Relaxed structures: R-3c Al2O3(0001) on R-3m CaGa2As2(10-14)

4 cells of Al2O3(0001) on 2 of CaGa2As2(10-14), with [10-10] along [1-210]; the film is strained by −0.2% and −3.3% in the plane and +1.0% along its normal. The learned potential PET-MAD placed the film on the substrate, for up to three pairs of terminations. DFT then relaxed up to 6 Å on each side of the interface, with the rest of the substrate held and the rest of the film rigid, and the same atoms of each slab alone.

The interface (64 Al, 32 As, 16 Ca, 32 Ga and 96 O atoms), relaxed in r2SCAN+rVV10:
240
Lattice="7.9522 0 0 0 9.4823 0 0 0 53.76" pbc="T T F"
As 3.975 5.048 7.035
As 7.951 5.048 7.035
Ga 1.987 3.596 7.053
Ga 5.963 3.596 7.053
Ca 1.985 7.285 7.193
Ca 5.961 7.285 7.193
As 3.974 9.4 7.153
As 7.95 9.4 7.153
Ga 1.987 1.243 7.719
Ga 5.963 1.243 7.719
Ga 0.003 5.274 9.611
Ga 3.979 5.274 9.611
As 1.99 6.713 10.107
As 5.966 6.713 10.107
Ca 0 8.961 10.145
Ca 3.976 8.961 10.145
As 1.99 1.693 10.256
As 5.966 1.693 10.256
Ga 0.001 3.135 10.768
Ga 3.977 3.135 10.768
Ga 1.988 6.947 12.599
Ga 5.964 6.947 12.599
As 0 8.395 13.109
As 3.976 8.395 13.109
Ca 1.988 1.146 13.185
Ca 5.964 1.146 13.185
As 0 3.379 13.261
As 3.976 3.379 13.261
Ga 1.988 4.827 13.772
Ga 5.964 4.827 13.772
Ga 0 8.614 15.612
Ga 3.976 8.614 15.612
As 1.988 0.58 16.122
As 5.964 0.58 16.122
Ca 0 2.813 16.198
Ca 3.976 2.813 16.198
As 1.988 5.047 16.274
As 5.964 5.047 16.274
Ga 0 6.494 16.785
Ga 3.976 6.494 16.785
Ga 1.988 0.799 18.625
Ga 5.964 0.799 18.625
As 0 2.247 19.135
As 3.976 2.247 19.135
Ca 1.988 4.481 19.211
Ca 5.964 4.481 19.211
As 0 6.714 19.287
As 3.976 6.714 19.287
Ga 1.988 8.162 19.798
Ga 5.964 8.162 19.798
Ga 0 2.467 21.637
Ga 3.976 2.467 21.637
As 1.988 3.914 22.148
As 5.964 3.914 22.148
Ca 0 6.148 22.224
Ca 3.976 6.148 22.224
As 1.988 8.381 22.3
As 5.964 8.381 22.3
Ga 0 0.346 22.811
Ga 3.976 0.346 22.811
Ga 1.985 4.122 24.624
Ga 5.965 4.128 24.637
As 0.024 5.574 25.143
As 3.949 5.556 25.184
As 4.003 0.513 25.329
As 7.924 0.506 25.325
Ca 1.988 7.874 25.253
Ca 5.963 7.756 25.413
Ga 1.982 1.906 25.599
Ga 5.967 1.972 25.719
Ga 0.083 5.845 27.622
Ga 3.925 5.868 27.674
As 2.037 2.04 28.24
As 5.966 2.107 28.208
As 1.98 7.363 28.181
Ga 0.015 3.527 28.289
Ga 3.996 3.541 28.383
As 6.006 6.931 28.439
Ca 7.914 0.111 29.299
Ca 4.269 9.251 29.331
Al 1.872 2.806 30.615
Al 5.833 5.327 30.552
Al 1.868 7.459 30.628
O 4.448 1.292 31.213
O 7.238 1.256 31.24
O 3.245 3.65 31.199
O 0.51 3.706 31.161
O 5.784 3.66 31.189
O 0.511 8.442 31.205
O 3.231 8.4 31.231
O 1.787 1.19 31.252
O 1.807 5.918 31.321
O 7.234 5.992 31.298
O 4.449 6.09 31.254
O 5.781 8.371 31.263
Al 5.83 0.5 31.948
Al 7.17 2.906 32.033
Al 3.187 5.199 32.128
Al 7.172 7.544 32.101
Al 3.134 0.488 32.152
Al 4.471 2.9 32.294
Al 0.562 0.518 32.422
Al 0.523 5.204 32.373
Al 4.485 7.527 32.365
O 5.874 2.011 33.285
O 7.092 9.166 33.325
O 4.496 9.258 33.343
O 3.192 1.943 33.407
O 0.422 2.123 33.416
O 7.154 4.285 33.406
O 1.923 4.499 33.429
O 4.401 4.459 33.409
O 3.206 6.699 33.433
O 0.413 6.898 33.43
O 5.909 6.894 33.438
O 1.945 9.239 33.438
Al 5.826 5.228 34.243
Al 1.871 2.873 34.256
Al 1.869 7.581 34.271
Al 5.833 0.485 34.425
Al 3.135 0.497 34.742
Al 7.17 2.879 34.708
Al 3.163 5.22 34.726
Al 7.144 7.547 34.738
O 4.595 1.212 35.611
O 7.051 1.214 35.598
O 1.846 1.405 35.603
O 0.619 3.582 35.611
O 3.075 3.584 35.598
O 5.822 3.776 35.603
O 4.595 5.953 35.611
O 7.051 5.955 35.598
O 1.846 6.146 35.603
O 0.619 8.323 35.611
O 3.075 8.325 35.598
O 5.822 8.517 35.603
Al 0.533 0.481 36.464
Al 4.509 2.852 36.464
Al 0.533 5.222 36.464
Al 4.509 7.593 36.464
Al 5.813 0.491 36.924
Al 1.837 2.861 36.924
Al 5.813 5.232 36.924
Al 1.837 7.602 36.924
O 0.524 1.936 37.784
O 3.27 2.128 37.79
O 5.726 2.13 37.777
O 4.5 4.307 37.784
O 1.75 4.501 37.777
O 7.246 4.499 37.79
O 0.524 6.678 37.784
O 3.27 6.87 37.79
O 5.726 6.871 37.777
O 4.5 9.048 37.784
O 1.75 9.242 37.777
O 7.246 9.24 37.79
Al 3.184 0.49 38.643
Al 7.16 2.86 38.643
Al 3.184 5.231 38.643
Al 7.16 7.602 38.643
Al 0.511 0.481 39.104
Al 4.487 2.852 39.104
Al 0.511 5.223 39.104
Al 4.487 7.593 39.104
O 1.945 1.212 39.971
O 4.401 1.214 39.957
O 7.147 1.405 39.962
O 0.425 3.584 39.957
O 5.921 3.582 39.971
O 3.171 3.776 39.962
O 1.945 5.953 39.971
O 4.401 5.955 39.957
O 7.147 6.146 39.962
O 0.425 8.325 39.957
O 5.921 8.323 39.971
O 3.171 8.517 39.962
Al 5.834 0.481 40.823
Al 1.858 2.852 40.823
Al 5.834 5.222 40.823
Al 1.858 7.593 40.823
Al 3.162 0.491 41.283
Al 7.138 2.861 41.283
Al 3.162 5.232 41.283
Al 7.138 7.602 41.283
O 5.825 1.936 42.143
O 0.619 2.128 42.149
O 3.075 2.13 42.136
O 1.849 4.307 42.143
O 4.595 4.499 42.149
O 7.051 4.501 42.136
O 5.825 6.678 42.143
O 0.619 6.87 42.149
O 3.075 6.871 42.136
O 1.849 9.048 42.143
O 4.595 9.24 42.149
O 7.051 9.242 42.136
Al 0.532 0.491 43.006
Al 4.508 2.861 43.006
Al 0.532 5.232 43.006
Al 4.508 7.603 43.006
Al 5.808 0.482 43.45
Al 1.831 2.853 43.45
Al 5.808 5.224 43.45
Al 1.831 7.594 43.45
O 1.764 1.221 44.324
O 7.224 1.224 44.34
O 4.489 1.382 44.34
O 3.248 3.595 44.34
O 5.74 3.591 44.324
O 0.513 3.752 44.34
O 1.764 5.962 44.324
O 7.224 5.966 44.34
O 4.489 6.123 44.34
O 3.248 8.336 44.34
O 5.74 8.332 44.324
O 0.513 8.494 44.34
Al 3.172 0.494 45.344
Al 7.149 2.864 45.344
Al 3.172 5.235 45.344
Al 7.149 7.605 45.344
Al 0.509 0.497 45.594
Al 4.485 2.868 45.594
Al 0.509 5.238 45.594
Al 4.485 7.609 45.594
O 0.409 2.047 46.5
O 3.234 1.979 46.512
O 5.857 2.179 46.509
O 7.21 4.35 46.512
O 4.385 4.418 46.5
O 1.881 4.549 46.509
O 3.234 6.72 46.512
O 0.409 6.788 46.5
O 5.857 6.92 46.509
O 7.21 9.091 46.512
O 4.385 9.159 46.5
O 1.881 9.29 46.509
Al 5.817 0.515 46.735
Al 1.841 2.886 46.735
Al 5.817 5.256 46.735
Al 1.841 7.627 46.735

The strained slab of R-3c Al2O3(0001) alone (64 Al and 96 O atoms), relaxed in r2SCAN+rVV10:
160
Lattice="7.9522 0 0 0 9.4823 0 0 0 28.8" pbc="T T F"
Al 5.833 0.453 6.559
Al 1.857 2.823 6.559
Al 5.833 5.194 6.559
Al 1.857 7.564 6.559
O 1.819 1.159 6.761
O 7.265 1.294 6.771
O 4.439 1.359 6.758
O 5.795 3.529 6.761
O 0.463 3.73 6.758
O 3.288 3.665 6.771
O 1.819 5.9 6.761
O 7.264 6.035 6.771
O 4.439 6.1 6.758
O 5.795 8.27 6.761
O 3.288 8.406 6.771
O 0.463 8.471 6.758
Al 3.189 0.472 7.675
Al 7.165 2.842 7.675
Al 3.189 5.213 7.675
Al 7.165 7.583 7.675
Al 0.525 0.475 7.926
Al 4.501 2.846 7.926
Al 0.525 5.216 7.926
Al 4.501 7.587 7.926
O 3.184 1.956 8.932
O 0.449 2.115 8.933
O 5.911 2.119 8.947
O 7.16 4.327 8.931
O 1.935 4.489 8.947
O 4.425 4.486 8.933
O 3.184 6.698 8.932
O 0.449 6.856 8.933
O 5.911 6.86 8.947
O 7.16 9.068 8.931
O 1.935 9.23 8.947
O 4.425 9.227 8.933
Al 5.843 0.486 9.825
Al 1.867 2.856 9.825
Al 5.843 5.227 9.825
Al 1.867 7.598 9.825
Al 3.165 0.477 10.267
Al 7.141 2.847 10.267
Al 3.165 5.218 10.267
Al 7.141 7.589 10.267
O 4.598 1.209 11.139
O 7.054 1.211 11.125
O 1.849 1.402 11.13
O 0.622 3.58 11.139
O 3.078 3.581 11.125
O 5.825 3.773 11.13
O 4.598 5.95 11.139
O 7.054 5.952 11.125
O 1.849 6.143 11.13
O 0.622 8.321 11.139
O 3.078 8.323 11.125
O 5.825 8.514 11.13
Al 0.536 0.478 11.991
Al 4.512 2.849 11.991
Al 0.536 5.22 11.991
Al 4.512 7.59 11.991
Al 5.816 0.488 12.451
Al 1.84 2.859 12.451
Al 5.816 5.229 12.451
Al 1.84 7.6 12.451
O 0.527 1.934 13.312
O 3.273 2.126 13.317
O 5.729 2.127 13.304
O 4.503 4.304 13.312
O 1.753 4.498 13.304
O 7.249 4.496 13.317
O 0.527 6.675 13.312
O 3.273 6.867 13.317
O 5.729 6.868 13.304
O 4.503 9.045 13.312
O 1.753 9.239 13.304
O 7.249 9.237 13.317
Al 3.187 0.487 14.171
Al 7.163 2.858 14.171
Al 3.187 5.228 14.171
Al 7.163 7.599 14.171
Al 0.514 0.479 14.631
Al 4.49 2.849 14.631
Al 0.514 5.22 14.631
Al 4.49 7.59 14.631
O 1.948 1.209 15.498
O 4.404 1.211 15.485
O 7.15 1.402 15.49
O 0.428 3.581 15.485
O 5.924 3.58 15.498
O 3.174 3.773 15.49
O 1.948 5.95 15.498
O 4.404 5.952 15.485
O 7.15 6.143 15.49
O 0.428 8.323 15.485
O 5.924 8.321 15.498
O 3.174 8.514 15.49
Al 5.837 0.478 16.351
Al 1.861 2.849 16.351
Al 5.837 5.22 16.351
Al 1.861 7.59 16.351
Al 3.165 0.488 16.811
Al 7.141 2.859 16.811
Al 3.165 5.229 16.811
Al 7.141 7.6 16.811
O 5.828 1.934 17.671
O 0.622 2.126 17.677
O 3.078 2.127 17.663
O 1.852 4.304 17.671
O 4.598 4.496 17.677
O 7.054 4.498 17.663
O 5.828 6.675 17.671
O 0.622 6.867 17.677
O 3.078 6.868 17.663
O 1.852 9.045 17.671
O 4.598 9.237 17.677
O 7.054 9.239 17.663
Al 0.535 0.488 18.534
Al 4.511 2.859 18.534
Al 0.535 5.229 18.534
Al 4.511 7.6 18.534
Al 5.811 0.48 18.977
Al 1.834 2.85 18.977
Al 5.811 5.221 18.977
Al 1.834 7.591 18.977
O 1.767 1.218 19.851
O 7.227 1.222 19.867
O 4.492 1.379 19.868
O 3.251 3.592 19.867
O 5.743 3.589 19.851
O 0.516 3.75 19.868
O 1.767 5.959 19.851
O 7.227 5.963 19.867
O 4.492 6.12 19.868
O 3.251 8.334 19.867
O 5.743 8.33 19.851
O 0.516 8.491 19.868
Al 3.176 0.491 20.871
Al 7.152 2.862 20.871
Al 3.176 5.232 20.871
Al 7.152 7.603 20.871
Al 0.512 0.494 21.122
Al 4.488 2.865 21.122
Al 0.512 5.235 21.122
Al 4.488 7.606 21.122
O 0.412 2.045 22.028
O 3.237 1.976 22.04
O 5.86 2.176 22.036
O 7.213 4.347 22.04
O 4.388 4.415 22.028
O 1.883 4.546 22.036
O 3.237 6.718 22.04
O 0.412 6.786 22.028
O 5.86 6.917 22.036
O 7.213 9.088 22.04
O 4.388 9.156 22.028
O 1.883 9.287 22.036
Al 5.82 0.512 22.263
Al 1.844 2.883 22.263
Al 5.82 5.254 22.263
Al 1.844 7.624 22.263
